Relaxed crystal structures

La3BiO6 (R-3), relaxed in r2SCANh:
{"group": "R-3", "cell": {"a": 10.235, "c": 11.931}, "sites": [["La", "18f", 0.0389, 0.2655, 0.2088], ["Bi", "3a", 0, 0, 0], ["Bi", "3b", 0, 0, 0.5], ["O", "18f", 0.028, 0.1876, 0.8714], ["O", "18f", 0.0287, 0.219, 0.4046]]}

La17TmBi6O36 (P1), relaxed in r2SCANh:
{"group": "P1", "cell": {"a": 10.184, "b": 10.196, "c": 11.903, "alpha": 89.88, "beta": 90.26, "gamma": 119.92}, "sites": [["Tm", "1a", 0.7037, 0.5974, 0.5453], ["La", "1a", 0.3015, 0.4055, 0.4627], ["La", "1a", 0.4046, 0.1055, 0.5414], ["La", "1a", 0.601, 0.8873, 0.4597], ["La", "1a", 0.8945, 0.2956, 0.5407], ["La", "1a", 0.1008, 0.7043, 0.4579], ["La", "1a", 0.371, 0.9305, 0.88], ["La", "1a", 0.9572, 0.7343, 0.7884], ["La", "1a", 0.0681, 0.4382, 0.8736], ["La", "1a", 0.2639, 0.2226, 0.79], ["La", "1a", 0.5606, 0.6254, 0.8705], ["La", "1a", 0.7732, 0.0377, 0.7906], ["La", "1a", 0.0414, 0.2676, 0.2136], ["La", "1a", 0.6309, 0.0716, 0.1311], ["La", "1a", 0.7335, 0.7678, 0.2121], ["La", "1a", 0.9322, 0.5584, 0.122], ["La", "1a", 0.2267, 0.9586, 0.2097], ["La", "1a", 0.4399, 0.3691, 0.1215], ["Bi", "1a", -0.0011, 0, 0.0026], ["Bi", "1a", 0.0029, -0.0012, 0.4994], ["Bi", "1a", 0.6684, 0.3416, 0.3384], ["Bi", "1a", 0.6714, 0.3335, 0.8295], ["Bi", "1a", 0.3354, 0.6697, 0.6671], ["Bi", "1a", 0.3417, 0.6678, 0.1674], ["O", "1a", 0.3653, 0.8548, 0.5279], ["O", "1a", 0.6428, 0.1495, 0.4514], ["O", "1a", 0.1492, 0.5103, 0.5399], ["O", "1a", 0.8452, 0.4972, 0.4741], ["O", "1a", 0.5025, 0.6411, 0.5552], ["O", "1a", 0.5165, 0.3738, 0.4846], ["O", "1a", 0.0369, 0.2305, 0.408], ["O", "1a", 0.9614, 0.7842, 0.5935], ["O", "1a", 0.757, 0.7726, 0.4079], ["O", "1a", 0.2059, 0.1742, 0.593], ["O", "1a", 0.1879, 0.9722, 0.4062], ["O", "1a", 0.8072, 0.0313, 0.5952], ["O", "1a", 0.0303, 0.1885, 0.8618], ["O", "1a", 0.3055, 0.479, 0.7863], ["O", "1a", 0.8113, 0.837, 0.8703], ["O", "1a", 0.5209, 0.8267, 0.8011], ["O", "1a", 0.1552, 0.9725, 0.8852], ["O", "1a", 0.17, 0.6958, 0.8024], ["O", "1a", 0.6982, 0.5571, 0.7278], ["O", "1a", 0.6437, 0.1231, 0.9326], ["O", "1a", 0.4302, 0.1215, 0.7359], ["O", "1a", 0.8727, 0.5137, 0.9231], ["O", "1a", 0.8544, 0.3043, 0.7372], ["O", "1a", 0.4728, 0.3617, 0.9257], ["O", "1a", 0.6961, 0.5209, 0.1897], ["O", "1a", 0.9739, 0.8147, 0.1213], ["O", "1a", 0.4792, 0.1732, 0.2099], ["O", "1a", 0.187, 0.1562, 0.1281], ["O", "1a", 0.8268, 0.3115, 0.2199], ["O", "1a", 0.838, 0.029, 0.1486], ["O", "1a", 0.3671, 0.8857, 0.0768], ["O", "1a", 0.3154, 0.4476, 0.2661], ["O", "1a", 0.1027, 0.4633, 0.0686], ["O", "1a", 0.5441, 0.8456, 0.263], ["O", "1a", 0.5158, 0.6397, 0.07], ["O", "1a", 0.1295, 0.6941, 0.265]]}

La17Bi6InO36 (P1), relaxed in r2SCANh:
{"group": "P1", "cell": {"a": 10.192, "b": 10.185, "c": 11.889, "alpha": 89.82, "beta": 90.41, "gamma": 119.74}, "sites": [["In", "1a", 0.684, 0.5827, 0.5386], ["La", "1a", 0.2957, 0.4085, 0.4579], ["La", "1a", 0.4011, 0.102, 0.536], ["La", "1a", 0.6032, 0.8884, 0.4601], ["La", "1a", 0.8916, 0.2989, 0.5427], ["La", "1a", 0.0984, 0.7068, 0.459], ["La", "1a", 0.3702, 0.9309, 0.8782], ["La", "1a", 0.9592, 0.7361, 0.7818], ["La", "1a", 0.0699, 0.4387, 0.8712], ["La", "1a", 0.264, 0.2222, 0.7857], ["La", "1a", 0.5633, 0.6263, 0.8677], ["La", "1a", 0.7744, 0.0365, 0.79], ["La", "1a", 0.0386, 0.2658, 0.2091], ["La", "1a", 0.6312, 0.0696, 0.1311], ["La", "1a", 0.7342, 0.7652, 0.2136], ["La", "1a", 0.9317, 0.5574, 0.1179], ["La", "1a", 0.2263, 0.9574, 0.2077], ["La", "1a", 0.439, 0.3688, 0.1187], ["Bi", "1a", -0.0004, -0.002, 0], ["Bi", "1a", 0.012, 0.003, 0.4998], ["Bi", "1a", 0.6702, 0.3424, 0.335], ["Bi", "1a", 0.6725, 0.3288, 0.828], ["Bi", "1a", 0.3344, 0.6709, 0.666], ["Bi", "1a", 0.3421, 0.6635, 0.1658], ["O", "1a", 0.3663, 0.8559, 0.516], ["O", "1a", 0.6424, 0.1513, 0.4494], ["O", "1a", 0.1496, 0.5148, 0.5481], ["O", "1a", 0.8477, 0.5092, 0.4994], ["O", "1a", 0.4934, 0.6365, 0.5487], ["O", "1a", 0.5119, 0.3684, 0.4658], ["O", "1a", 0.0359, 0.2484, 0.4031], ["O", "1a", 1.0325, 0.8412, 0.6036], ["O", "1a", 0.7605, 0.7599, 0.4135], ["O", "1a", 0.2116, 0.1875, 0.5851], ["O", "1a", 0.1845, 0.9784, 0.4002], ["O", "1a", 0.8022, 0.0339, 0.5973], ["O", "1a", 0.0331, 0.1896, 0.8566], ["O", "1a", 0.3073, 0.4825, 0.7797], ["O", "1a", 0.8157, 0.8367, 0.8734], ["O", "1a", 0.5251, 0.8284, 0.8094], ["O", "1a", 0.1552, 0.972, 0.8834], ["O", "1a", 0.1706, 0.6935, 0.802], ["O", "1a", 0.7013, 0.5767, 0.7146], ["O", "1a", 0.6452, 0.1337, 0.9299], ["O", "1a", 0.4303, 0.1209, 0.7315], ["O", "1a", 0.8716, 0.5118, 0.9193], ["O", "1a", 0.8519, 0.3016, 0.7398], ["O", "1a", 0.4675, 0.3607, 0.9235], ["O", "1a", 0.6934, 0.5185, 0.1859], ["O", "1a", 0.9726, 0.8144, 0.118], ["O", "1a", 0.4861, 0.1804, 0.224], ["O", "1a", 0.1905, 0.1564, 0.1306], ["O", "1a", 0.8254, 0.3075, 0.2049], ["O", "1a", 0.8352, 0.0237, 0.1476], ["O", "1a", 0.3716, 0.901, 0.0747], ["O", "1a", 0.3146, 0.4561, 0.2591], ["O", "1a", 0.1091, 0.4676, 0.066], ["O", "1a", 0.5479, 0.8427, 0.2635], ["O", "1a", 0.5147, 0.638, 0.0697], ["O", "1a", 0.1218, 0.692, 0.2647]]}

La17Bi6GaO36 (P1), relaxed in r2SCANh:
{"group": "P1", "cell": {"a": 10.278, "b": 10.197, "c": 11.783, "alpha": 89.36, "beta": 90.77, "gamma": 119.83}, "sites": [["Ga", "1a", 0.6391, 0.5903, 0.5509], ["La", "1a", 0.2942, 0.4066, 0.4627], ["La", "1a", 0.4032, 0.1051, 0.541], ["La", "1a", 0.6008, 0.8905, 0.465], ["La", "1a", 0.897, 0.292, 0.5397], ["La", "1a", 0.1103, 0.7068, 0.4539], ["La", "1a", 0.3646, 0.9279, 0.8806], ["La", "1a", 0.9559, 0.7374, 0.7799], ["La", "1a", 0.06, 0.434, 0.8752], ["La", "1a", 0.2601, 0.2216, 0.7919], ["La", "1a", 0.564, 0.628, 0.8696], ["La", "1a", 0.7716, 0.0344, 0.7904], ["La", "1a", 0.0375, 0.265, 0.2131], ["La", "1a", 0.6294, 0.0738, 0.1344], ["La", "1a", 0.7283, 0.7612, 0.2206], ["La", "1a", 0.9298, 0.5581, 0.1225], ["La", "1a", 0.2308, 0.9645, 0.2029], ["La", "1a", 0.4407, 0.3708, 0.1211], ["Bi", "1a", -0.007, -0.0043, 0.0042], ["Bi", "1a", 0.0159, -0.0033, 0.5012], ["Bi", "1a", 0.6772, 0.3534, 0.3435], ["Bi", "1a", 0.6685, 0.3263, 0.8275], ["Bi", "1a", 0.325, 0.6702, 0.6744], ["Bi", "1a", 0.3407, 0.6707, 0.1667], ["O", "1a", 0.3707, 0.8593, 0.5195], ["O", "1a", 0.643, 0.1498, 0.4609], ["O", "1a", 0.1509, 0.5123, 0.5496], ["O", "1a", 0.8784, 0.4872, 0.4403], ["O", "1a", 0.4821, 0.6408, 0.563], ["O", "1a", 0.5179, 0.389, 0.5032], ["O", "1a", 0.0396, 0.2354, 0.4087], ["O", "1a", 1.0516, 0.8377, 0.6026], ["O", "1a", 0.7272, 0.7282, 0.4293], ["O", "1a", 0.2029, 0.1778, 0.5893], ["O", "1a", 0.1919, 0.9848, 0.3972], ["O", "1a", 0.8076, 0.0277, 0.599], ["O", "1a", 0.028, 0.185, 0.8624], ["O", "1a", 0.3015, 0.482, 0.7862], ["O", "1a", 0.8131, 0.8355, 0.8685], ["O", "1a", 0.5214, 0.8283, 0.8105], ["O", "1a", 0.1508, 0.972, 0.8926], ["O", "1a", 0.1617, 0.6912, 0.8155], ["O", "1a", 0.7076, 0.5959, 0.6967], ["O", "1a", 0.6432, 0.1373, 0.9305], ["O", "1a", 0.4212, 0.1168, 0.7366], ["O", "1a", 0.8596, 0.5087, 0.9221], ["O", "1a", 0.8495, 0.3008, 0.7394], ["O", "1a", 0.4702, 0.3622, 0.922], ["O", "1a", 0.6992, 0.5199, 0.1965], ["O", "1a", 0.9696, 0.8126, 0.1299], ["O", "1a", 0.477, 0.1733, 0.2001], ["O", "1a", 0.1851, 0.1604, 0.1229], ["O", "1a", 0.8174, 0.31, 0.2226], ["O", "1a", 0.8318, 0.0251, 0.1608], ["O", "1a", 0.3729, 0.8903, 0.0758], ["O", "1a", 0.3121, 0.449, 0.265], ["O", "1a", 0.0866, 0.4549, 0.0696], ["O", "1a", 0.5363, 0.8374, 0.2666], ["O", "1a", 0.5345, 0.6418, 0.0707], ["O", "1a", 0.1538, 0.6995, 0.2575]]}

La17LuBi6O36 (P1), relaxed in r2SCANh:
{"group": "P1", "cell": {"a": 10.186, "b": 10.196, "c": 11.902, "alpha": 89.88, "beta": 90.27, "gamma": 119.92}, "sites": [["Lu", "1a", 0.7028, 0.5966, 0.5448], ["La", "1a", 0.301, 0.4054, 0.4622], ["La", "1a", 0.4043, 0.1051, 0.5406], ["La", "1a", 0.6008, 0.887, 0.459], ["La", "1a", 0.8942, 0.2953, 0.5406], ["La", "1a", 0.1004, 0.7039, 0.4576], ["La", "1a", 0.3704, 0.9301, 0.8796], ["La", "1a", 0.9567, 0.734, 0.7878], ["La", "1a", 0.068, 0.4379, 0.8729], ["La", "1a", 0.2637, 0.2222, 0.7892], ["La", "1a", 0.5604, 0.6249, 0.8701], ["La", "1a", 0.773, 0.0371, 0.7903], ["La", "1a", 0.041, 0.2673, 0.213], ["La", "1a", 0.6305, 0.0713, 0.1309], ["La", "1a", 0.7333, 0.7674, 0.2114], ["La", "1a", 0.932, 0.5581, 0.1212], ["La", "1a", 0.2264, 0.9582, 0.2095], ["La", "1a", 0.4396, 0.3687, 0.1212], ["Bi", "1a", -0.001, -0.0002, 0.0021], ["Bi", "1a", 0.0026, -0.0021, 0.4988], ["Bi", "1a", 0.6686, 0.3415, 0.3379], ["Bi", "1a", 0.6712, 0.3323, 0.8292], ["Bi", "1a", 0.3354, 0.6697, 0.6667], ["Bi", "1a", 0.3415, 0.667, 0.167], ["O", "1a", 0.3651, 0.8546, 0.5264], ["O", "1a", 0.6427, 0.1495, 0.4504], ["O", "1a", 0.1495, 0.5105, 0.5412], ["O", "1a", 0.8454, 0.4972, 0.4758], ["O", "1a", 0.5017, 0.6406, 0.5542], ["O", "1a", 0.5162, 0.3734, 0.4835], ["O", "1a", 0.0371, 0.2326, 0.4073], ["O", "1a", 0.9627, 0.7864, 0.5932], ["O", "1a", 0.7573, 0.7721, 0.4073], ["O", "1a", 0.2059, 0.174, 0.5921], ["O", "1a", 0.1868, 0.9715, 0.4059], ["O", "1a", 0.8062, 0.031, 0.5951], ["O", "1a", 0.0303, 0.1883, 0.8606], ["O", "1a", 0.3054, 0.479, 0.785], ["O", "1a", 0.8116, 0.8369, 0.8713], ["O", "1a", 0.5213, 0.8266, 0.8025], ["O", "1a", 0.1548, 0.9721, 0.8843], ["O", "1a", 0.1695, 0.6952, 0.8015], ["O", "1a", 0.6981, 0.5587, 0.7269], ["O", "1a", 0.6437, 0.1246, 0.9321], ["O", "1a", 0.4298, 0.1206, 0.735], ["O", "1a", 0.8723, 0.513, 0.9223], ["O", "1a", 0.8535, 0.3034, 0.7372], ["O", "1a", 0.4716, 0.361, 0.9254], ["O", "1a", 0.6958, 0.5206, 0.1884], ["O", "1a", 0.9737, 0.8146, 0.1203], ["O", "1a", 0.4796, 0.1735, 0.2115], ["O", "1a", 0.1872, 0.156, 0.1289], ["O", "1a", 0.8264, 0.3111, 0.2187], ["O", "1a", 0.8374, 0.0285, 0.1478], ["O", "1a", 0.3673, 0.8872, 0.0764], ["O", "1a", 0.3155, 0.449, 0.2653], ["O", "1a", 0.1027, 0.463, 0.0679], ["O", "1a", 0.5441, 0.8451, 0.2624], ["O", "1a", 0.515, 0.6389, 0.0698], ["O", "1a", 0.1281, 0.6934, 0.2649]]}

La17Bi6ScO36 (P1), relaxed in r2SCANh:
{"group": "P1", "cell": {"a": 10.178, "b": 10.171, "c": 11.874, "alpha": 89.8, "beta": 90.39, "gamma": 119.64}, "sites": [["Sc", "1a", 0.6808, 0.58, 0.5392], ["La", "1a", 0.2968, 0.4097, 0.4597], ["La", "1a", 0.4008, 0.1018, 0.5364], ["La", "1a", 0.6028, 0.8855, 0.4611], ["La", "1a", 0.8905, 0.2995, 0.542], ["La", "1a", 0.096, 0.7066, 0.459], ["La", "1a", 0.3695, 0.9302, 0.8789], ["La", "1a", 0.9576, 0.7356, 0.7815], ["La", "1a", 0.069, 0.4379, 0.8711], ["La", "1a", 0.2631, 0.2215, 0.7859], ["La", "1a", 0.5635, 0.626, 0.8659], ["La", "1a", 0.7743, 0.0365, 0.7896], ["La", "1a", 0.0389, 0.2662, 0.2107], ["La", "1a", 0.6308, 0.0698, 0.1325], ["La", "1a", 0.7339, 0.7645, 0.2156], ["La", "1a", 0.9318, 0.5578, 0.118], ["La", "1a", 0.2259, 0.9574, 0.2077], ["La", "1a", 0.4388, 0.3688, 0.118], ["Bi", "1a", -0.0016, -0.002, 0.0005], ["Bi", "1a", 0.0107, 0.0039, 0.4992], ["Bi", "1a", 0.6696, 0.3429, 0.3349], ["Bi", "1a", 0.6717, 0.3285, 0.828], ["Bi", "1a", 0.3336, 0.6711, 0.666], ["Bi", "1a", 0.3429, 0.6641, 0.1661], ["O", "1a", 0.3653, 0.8549, 0.5175], ["O", "1a", 0.6415, 0.1509, 0.4494], ["O", "1a", 0.148, 0.5153, 0.5486], ["O", "1a", 0.8433, 0.5106, 0.4968], ["O", "1a", 0.4952, 0.6357, 0.5504], ["O", "1a", 0.5147, 0.3754, 0.4756], ["O", "1a", 0.0363, 0.2488, 0.4046], ["O", "1a", 1.0286, 0.8396, 0.6031], ["O", "1a", 0.7546, 0.7552, 0.4156], ["O", "1a", 0.2091, 0.1855, 0.5855], ["O", "1a", 0.1856, 0.979, 0.4001], ["O", "1a", 0.8036, 0.0341, 0.5966], ["O", "1a", 0.0324, 0.1887, 0.857], ["O", "1a", 0.3064, 0.4813, 0.7802], ["O", "1a", 0.815, 0.8366, 0.8726], ["O", "1a", 0.5251, 0.8291, 0.8089], ["O", "1a", 0.1543, 0.972, 0.8857], ["O", "1a", 0.1701, 0.6936, 0.8028], ["O", "1a", 0.7023, 0.5798, 0.7105], ["O", "1a", 0.6455, 0.1349, 0.9308], ["O", "1a", 0.4278, 0.1182, 0.732], ["O", "1a", 0.8693, 0.5109, 0.9192], ["O", "1a", 0.8523, 0.3016, 0.7392], ["O", "1a", 0.4689, 0.3605, 0.9226], ["O", "1a", 0.6935, 0.518, 0.1858], ["O", "1a", 0.972, 0.8143, 0.1188], ["O", "1a", 0.4847, 0.1798, 0.2224], ["O", "1a", 0.1896, 0.1566, 0.1293], ["O", "1a", 0.8243, 0.3092, 0.2109], ["O", "1a", 0.8344, 0.0244, 0.152], ["O", "1a", 0.3723, 0.8993, 0.0757], ["O", "1a", 0.3158, 0.4551, 0.2602], ["O", "1a", 0.1044, 0.4638, 0.0663], ["O", "1a", 0.545, 0.8406, 0.2639], ["O", "1a", 0.5148, 0.6381, 0.0692], ["O", "1a", 0.1216, 0.6922, 0.2647]]}

La17YBi6O36 (P1), relaxed in r2SCANh:
{"group": "P1", "cell": {"a": 10.193, "b": 10.205, "c": 11.914, "alpha": 89.88, "beta": 90.21, "gamma": 119.91}, "sites": [["Y", "1a", 0.7048, 0.5974, 0.5457], ["La", "1a", 0.3006, 0.404, 0.4624], ["La", "1a", 0.4041, 0.1048, 0.5421], ["La", "1a", 0.6008, 0.888, 0.4596], ["La", "1a", 0.8944, 0.2947, 0.5406], ["La", "1a", 0.1021, 0.704, 0.4576], ["La", "1a", 0.3718, 0.9304, 0.8799], ["La", "1a", 0.9588, 0.7343, 0.79], ["La", "1a", 0.0682, 0.4378, 0.8744], ["La", "1a", 0.2646, 0.2229, 0.7908], ["La", "1a", 0.5602, 0.6254, 0.8715], ["La", "1a", 0.7731, 0.0375, 0.7906], ["La", "1a", 0.0415, 0.2667, 0.2135], ["La", "1a", 0.631, 0.0705, 0.1303], ["La", "1a", 0.7339, 0.7682, 0.2117], ["La", "1a", 0.9325, 0.5581, 0.1229], ["La", "1a", 0.2265, 0.9586, 0.2093], ["La", "1a", 0.44, 0.3691, 0.1221], ["Bi", "1a", -0.001, -0.0001, 0.0024], ["Bi", "1a", 0.0043, 0, 0.5], ["Bi", "1a", 0.6677, 0.3392, 0.3376], ["Bi", "1a", 0.6722, 0.3349, 0.8303], ["Bi", "1a", 0.3348, 0.6687, 0.6673], ["Bi", "1a", 0.3417, 0.6686, 0.1676], ["O", "1a", 0.3649, 0.8543, 0.5284], ["O", "1a", 0.6424, 0.1485, 0.4518], ["O", "1a", 0.148, 0.5084, 0.5377], ["O", "1a", 0.8466, 0.4948, 0.4698], ["O", "1a", 0.5002, 0.6408, 0.5552], ["O", "1a", 0.5139, 0.3703, 0.4838], ["O", "1a", 0.0358, 0.2253, 0.4084], ["O", "1a", 0.9639, 0.7812, 0.5949], ["O", "1a", 0.759, 0.777, 0.4069], ["O", "1a", 0.2066, 0.1747, 0.5939], ["O", "1a", 0.1879, 0.9728, 0.4058], ["O", "1a", 0.8067, 0.0312, 0.5952], ["O", "1a", 0.0304, 0.1882, 0.862], ["O", "1a", 0.3061, 0.479, 0.7869], ["O", "1a", 0.8108, 0.8366, 0.8691], ["O", "1a", 0.52, 0.8254, 0.7981], ["O", "1a", 0.156, 0.9726, 0.8856], ["O", "1a", 0.1706, 0.6956, 0.8049], ["O", "1a", 0.6983, 0.5528, 0.7316], ["O", "1a", 0.6432, 0.118, 0.9329], ["O", "1a", 0.4307, 0.1224, 0.7364], ["O", "1a", 0.8733, 0.5132, 0.9244], ["O", "1a", 0.8545, 0.3053, 0.7371], ["O", "1a", 0.473, 0.3625, 0.9263], ["O", "1a", 0.6964, 0.5208, 0.1909], ["O", "1a", 0.974, 0.8143, 0.1211], ["O", "1a", 0.4787, 0.1719, 0.2071], ["O", "1a", 0.1864, 0.1558, 0.1267], ["O", "1a", 0.8266, 0.3104, 0.2202], ["O", "1a", 0.8387, 0.0289, 0.1483], ["O", "1a", 0.3666, 0.8829, 0.0768], ["O", "1a", 0.3139, 0.4443, 0.2664], ["O", "1a", 0.1021, 0.4625, 0.0692], ["O", "1a", 0.5439, 0.8455, 0.2628], ["O", "1a", 0.5164, 0.6401, 0.0702], ["O", "1a", 0.1313, 0.695, 0.2645]]}

La3BiO6 (R-3), no spin, relaxed in r2SCANh:
{"group": "R-3", "cell": {"a": 10.235, "c": 11.931}, "sites": [["La", "18f", 0.0389, 0.2655, 0.2088], ["Bi", "3a", 0, 0, 0], ["Bi", "3b", 0, 0, 0.5], ["O", "18f", 0.0279, 0.1876, 0.8714], ["O", "18f", 0.0287, 0.2189, 0.4045]]}
